Relaxed structures from a DFT study of Ta(HF)NF2 adsorbed on N-terminated ε-TaN(10-11)

They can include metastable forms and reference structures, such as a clean host or a free molecule. Learned potentials proposed many of the starting structures, and made any amorphous part.

A slab (F3HN49Ta49), relaxed in rev-vdW-DF2 with the first 56 atoms held:
102
Lattice="10.7408 0 0 0 10.4199 0 0 0 25" pbc="T T F"
N 3.712 1.023 6
N 9.083 3.628 6
N 3.712 6.233 6
N 9.083 8.838 6
Ta 5.541 0 6.553
Ta 0.17 2.605 6.553
Ta 5.541 5.21 6.553
Ta 0.17 7.815 6.553
Ta 2.224 0 6.961
N 7.594 0.559 6.961
Ta 7.594 2.605 6.961
N 2.224 3.164 6.961
Ta 2.224 5.21 6.961
N 7.594 5.769 6.961
Ta 7.594 7.815 6.961
N 2.224 8.374 6.961
Ta 9.648 0 7.369
Ta 4.277 2.605 7.369
Ta 9.648 5.21 7.369
Ta 4.277 7.815 7.369
N 0.735 1.023 7.922
N 6.106 3.628 7.922
N 0.735 6.233 7.922
N 6.106 8.838 7.922
N 5.292 1.023 8.447
N 10.662 3.628 8.447
N 5.292 6.233 8.447
N 10.662 8.838 8.447
Ta 7.12 0 9
Ta 1.75 2.605 9
Ta 7.12 5.21 9
Ta 1.75 7.815 9
Ta 3.803 0 9.408
N 9.174 0.559 9.408
Ta 9.174 2.605 9.408
N 3.803 3.164 9.408
Ta 3.803 5.21 9.408
N 9.174 5.769 9.408
Ta 9.174 7.815 9.408
N 3.803 8.374 9.408
Ta 0.486 0 9.816
Ta 5.857 2.605 9.816
Ta 0.486 5.21 9.816
Ta 5.857 7.815 9.816
N 2.315 1.023 10.369
N 7.685 3.628 10.369
N 2.315 6.233 10.369
N 7.685 8.838 10.369
N 6.872 1.023 10.894
N 1.501 3.628 10.894
N 6.872 6.233 10.894
N 1.501 8.838 10.894
Ta 8.7 0 11.447
Ta 3.33 2.605 11.447
Ta 8.7 5.21 11.447
Ta 3.33 7.815 11.447
Ta 0.026 2.583 11.848
N 5.386 3.154 11.847
N 0.004 5.76 11.849
N 5.378 8.382 11.842
Ta 5.397 0.004 11.889
N 0.015 0.542 11.86
Ta 5.396 5.196 11.851
Ta 0.015 7.801 11.858
Ta 2.072 0.015 12.272
Ta 7.445 2.599 12.261
Ta 2.062 5.206 12.267
Ta 7.43 7.809 12.29
N 3.9 1.041 12.825
N 9.286 3.619 12.783
N 3.896 6.222 12.785
N 9.26 8.828 12.813
N 8.422 0.995 13.327
N 3.047 3.629 13.333
N 8.427 6.2 13.377
N 3.013 8.821 13.352
Ta 4.953 2.677 13.902
Ta 10.358 5.199 13.927
Ta 4.885 7.821 13.863
Ta 10.352 10.413 13.934
Ta 1.47 7.768 14.245
Ta 6.966 0.015 14.32
N 1.63 0.578 14.331
Ta 1.518 2.596 14.275
N 7.016 3.167 14.317
Ta 6.886 5.157 14.256
N 1.645 5.763 14.339
N 6.965 8.364 14.334
Ta 9.108 2.642 14.593
Ta 3.748 5.239 14.598
Ta 9.114 7.809 14.705
Ta 3.678 10.417 14.651
N 5.412 1.092 15.199
N 0.026 3.566 15.159
N 0.024 8.781 15.158
N 5.455 6.248 15.275
N 4.513 8.881 15.735
H 5.55 1.284 16.202
Ta 6.096 7.959 16.3
F 6.992 9.797 16.518
F 8.3 7.518 16.564
F 5.774 7.363 18.07

A slab (F3HN49Ta49), relaxed in rev-vdW-DF2 with the first 56 atoms held:
102
Lattice="10.7408 0 0 0 10.4199 0 0 0 25" pbc="T T F"
N 3.712 1.023 6
N 9.083 3.628 6
N 3.712 6.233 6
N 9.083 8.838 6
Ta 5.541 0 6.553
Ta 0.17 2.605 6.553
Ta 5.541 5.21 6.553
Ta 0.17 7.815 6.553
Ta 2.224 0 6.961
N 7.594 0.559 6.961
Ta 7.594 2.605 6.961
N 2.224 3.164 6.961
Ta 2.224 5.21 6.961
N 7.594 5.769 6.961
Ta 7.594 7.815 6.961
N 2.224 8.374 6.961
Ta 9.648 0 7.369
Ta 4.277 2.605 7.369
Ta 9.648 5.21 7.369
Ta 4.277 7.815 7.369
N 0.735 1.023 7.922
N 6.106 3.628 7.922
N 0.735 6.233 7.922
N 6.106 8.838 7.922
N 5.292 1.023 8.447
N 10.662 3.628 8.447
N 5.292 6.233 8.447
N 10.662 8.838 8.447
Ta 7.12 0 9
Ta 1.75 2.605 9
Ta 7.12 5.21 9
Ta 1.75 7.815 9
Ta 3.803 0 9.408
N 9.174 0.559 9.408
Ta 9.174 2.605 9.408
N 3.803 3.164 9.408
Ta 3.803 5.21 9.408
N 9.174 5.769 9.408
Ta 9.174 7.815 9.408
N 3.803 8.374 9.408
Ta 0.486 0 9.816
Ta 5.857 2.605 9.816
Ta 0.486 5.21 9.816
Ta 5.857 7.815 9.816
N 2.315 1.023 10.369
N 7.685 3.628 10.369
N 2.315 6.233 10.369
N 7.685 8.838 10.369
N 6.872 1.023 10.894
N 1.501 3.628 10.894
N 6.872 6.233 10.894
N 1.501 8.838 10.894
Ta 8.7 0 11.447
Ta 3.33 2.605 11.447
Ta 8.7 5.21 11.447
Ta 3.33 7.815 11.447
Ta 0.026 2.583 11.848
N 5.386 3.154 11.847
N 0.004 5.76 11.849
N 5.378 8.382 11.842
Ta 5.397 0.004 11.889
N 0.015 0.542 11.86
Ta 5.396 5.195 11.851
Ta 0.015 7.801 11.858
Ta 2.072 0.015 12.272
Ta 7.445 2.599 12.261
Ta 2.062 5.206 12.267
Ta 7.43 7.809 12.29
N 3.9 1.041 12.825
N 9.285 3.618 12.783
N 3.896 6.222 12.785
N 9.26 8.828 12.813
N 8.422 0.995 13.327
N 3.047 3.629 13.334
N 8.427 6.2 13.377
N 3.013 8.821 13.352
Ta 4.953 2.677 13.902
Ta 10.358 5.199 13.927
Ta 4.885 7.821 13.863
Ta 10.352 10.413 13.934
Ta 1.47 7.768 14.245
Ta 6.966 0.015 14.32
N 1.63 0.578 14.331
Ta 1.518 2.596 14.275
N 7.016 3.167 14.317
Ta 6.886 5.157 14.256
N 1.645 5.762 14.34
N 6.965 8.364 14.334
Ta 9.108 2.642 14.593
Ta 3.748 5.239 14.598
Ta 9.114 7.809 14.705
Ta 3.678 10.417 14.651
N 5.412 1.092 15.2
N 0.026 3.566 15.159
N 0.024 8.781 15.158
N 5.455 6.247 15.275
N 4.513 8.881 15.735
H 5.55 1.283 16.203
Ta 6.095 7.959 16.3
F 6.994 9.796 16.518
F 8.299 7.513 16.562
F 5.774 7.365 18.072

A slab (F3HN49Ta49), relaxed in rev-vdW-DF2 with the first 56 atoms held:
102
Lattice="10.7408 0 0 0 10.4199 0 0 0 25" pbc="T T F"
N 3.712 1.023 6
N 9.083 3.628 6
N 3.712 6.233 6
N 9.083 8.838 6
Ta 5.541 0 6.553
Ta 0.17 2.605 6.553
Ta 5.541 5.21 6.553
Ta 0.17 7.815 6.553
Ta 2.224 0 6.961
N 7.594 0.559 6.961
Ta 7.594 2.605 6.961
N 2.224 3.164 6.961
Ta 2.224 5.21 6.961
N 7.594 5.769 6.961
Ta 7.594 7.815 6.961
N 2.224 8.374 6.961
Ta 9.648 0 7.369
Ta 4.277 2.605 7.369
Ta 9.648 5.21 7.369
Ta 4.277 7.815 7.369
N 0.735 1.023 7.922
N 6.106 3.628 7.922
N 0.735 6.233 7.922
N 6.106 8.838 7.922
N 5.292 1.023 8.447
N 10.662 3.628 8.447
N 5.292 6.233 8.447
N 10.662 8.838 8.447
Ta 7.12 0 9
Ta 1.75 2.605 9
Ta 7.12 5.21 9
Ta 1.75 7.815 9
Ta 3.803 0 9.408
N 9.174 0.559 9.408
Ta 9.174 2.605 9.408
N 3.803 3.164 9.408
Ta 3.803 5.21 9.408
N 9.174 5.769 9.408
Ta 9.174 7.815 9.408
N 3.803 8.374 9.408
Ta 0.486 0 9.816
Ta 5.857 2.605 9.816
Ta 0.486 5.21 9.816
Ta 5.857 7.815 9.816
N 2.315 1.023 10.369
N 7.685 3.628 10.369
N 2.315 6.233 10.369
N 7.685 8.838 10.369
N 6.872 1.023 10.894
N 1.501 3.628 10.894
N 6.872 6.233 10.894
N 1.501 8.838 10.894
Ta 8.7 0 11.447
Ta 3.33 2.605 11.447
Ta 8.7 5.21 11.447
Ta 3.33 7.815 11.447
N 0.019 0.558 11.849
N 5.379 3.158 11.849
N 0.009 5.772 11.839
Ta 5.399 10.395 11.849
Ta 0.025 2.598 11.857
Ta 5.384 5.2 11.859
Ta 0.016 7.812 11.862
N 5.39 8.354 11.868
Ta 2.082 0.003 12.261
Ta 7.428 2.598 12.266
Ta 2.07 5.193 12.276
Ta 7.454 7.828 12.284
N 3.921 1.014 12.787
N 9.254 3.614 12.784
N 3.89 6.219 12.827
N 9.27 8.851 12.811
N 8.423 1.011 13.338
N 3.048 8.811 13.333
N 3.068 3.604 13.351
N 8.389 6.207 13.359
Ta 10.358 0.04 13.916
Ta 4.978 2.602 13.927
Ta 10.265 5.209 13.869
Ta 5 7.812 13.945
Ta 6.826 5.17 14.25
Ta 6.871 0 14.271
N 1.665 0.594 14.311
Ta 1.533 2.594 14.277
N 7.004 3.159 14.339
N 1.579 5.779 14.307
Ta 1.498 7.84 14.258
N 7.027 8.416 14.335
Ta 3.735 0.029 14.596
Ta 9.094 2.626 14.595
Ta 3.688 5.191 14.709
Ta 9.141 7.809 14.677
N 0.051 8.879 15.112
N 5.377 0.967 15.164
N 5.382 6.17 15.151
N 0.027 3.617 15.269
N 10.06 6.277 15.71
Ta 0.856 5.174 16.261
F 2.929 5.48 16.653
F 0.628 4.338 18.027
F 0.996 6.735 18.104
H 0.872 5.962 18.659

A slab (F3HN49Ta49), relaxed in rev-vdW-DF2 with the first 56 atoms held:
102
Lattice="10.7408 0 0 0 10.4199 0 0 0 25" pbc="T T F"
N 3.712 1.023 6
N 9.083 3.628 6
N 3.712 6.233 6
N 9.083 8.838 6
Ta 5.541 0 6.553
Ta 0.17 2.605 6.553
Ta 5.541 5.21 6.553
Ta 0.17 7.815 6.553
Ta 2.224 0 6.961
N 7.594 0.559 6.961
Ta 7.594 2.605 6.961
N 2.224 3.164 6.961
Ta 2.224 5.21 6.961
N 7.594 5.769 6.961
Ta 7.594 7.815 6.961
N 2.224 8.374 6.961
Ta 9.648 0 7.369
Ta 4.277 2.605 7.369
Ta 9.648 5.21 7.369
Ta 4.277 7.815 7.369
N 0.735 1.023 7.922
N 6.106 3.628 7.922
N 0.735 6.233 7.922
N 6.106 8.838 7.922
N 5.292 1.023 8.447
N 10.662 3.628 8.447
N 5.292 6.233 8.447
N 10.662 8.838 8.447
Ta 7.12 0 9
Ta 1.75 2.605 9
Ta 7.12 5.21 9
Ta 1.75 7.815 9
Ta 3.803 0 9.408
N 9.174 0.559 9.408
Ta 9.174 2.605 9.408
N 3.803 3.164 9.408
Ta 3.803 5.21 9.408
N 9.174 5.769 9.408
Ta 9.174 7.815 9.408
N 3.803 8.374 9.408
Ta 0.486 0 9.816
Ta 5.857 2.605 9.816
Ta 0.486 5.21 9.816
Ta 5.857 7.815 9.816
N 2.315 1.023 10.369
N 7.685 3.628 10.369
N 2.315 6.233 10.369
N 7.685 8.838 10.369
N 6.872 1.023 10.894
N 1.501 3.628 10.894
N 6.872 6.233 10.894
N 1.501 8.838 10.894
Ta 8.7 0 11.447
Ta 3.33 2.605 11.447
Ta 8.7 5.21 11.447
Ta 3.33 7.815 11.447
N 0.003 0.548 11.85
Ta 0.017 2.591 11.85
N 5.382 3.161 11.846
Ta 5.386 0.008 11.875
Ta 5.394 5.2 11.858
N 0.016 5.755 11.865
Ta 0.022 7.795 11.85
N 5.384 8.384 11.854
Ta 2.064 10.415 12.246
Ta 7.435 2.595 12.274
Ta 2.075 5.218 12.273
Ta 7.441 7.824 12.262
N 3.891 1.035 12.826
N 9.284 3.623 12.81
N 3.907 6.24 12.788
N 9.272 8.827 12.786
N 8.417 6.219 13.328
N 3.039 8.811 13.337
N 8.389 0.982 13.365
N 3.038 3.615 13.35
Ta 10.317 0.002 13.917
Ta 4.962 2.655 13.913
Ta 10.359 5.213 13.946
Ta 4.988 7.83 13.921
Ta 6.814 0.025 14.307
N 1.575 0.527 14.255
Ta 1.53 2.536 14.256
N 6.99 3.183 14.32
Ta 6.902 5.216 14.262
N 1.635 5.809 14.333
Ta 1.48 7.813 14.268
N 7.011 8.45 14.305
Ta 9.104 2.636 14.611
Ta 9.086 7.843 14.598
Ta 3.606 10.39 14.637
Ta 3.706 5.266 14.655
N 5.431 6.229 15.117
N 0.07 3.53 15.211
N 10.726 8.79 15.154
N 5.317 1.065 15.376
N 4.335 3.686 15.769
Ta 4.083 2.042 16.606
H 1.109 3.185 16.642
F 3.173 0.076 16.67
F 1.796 2.839 17.277
F 4.271 2.083 18.501
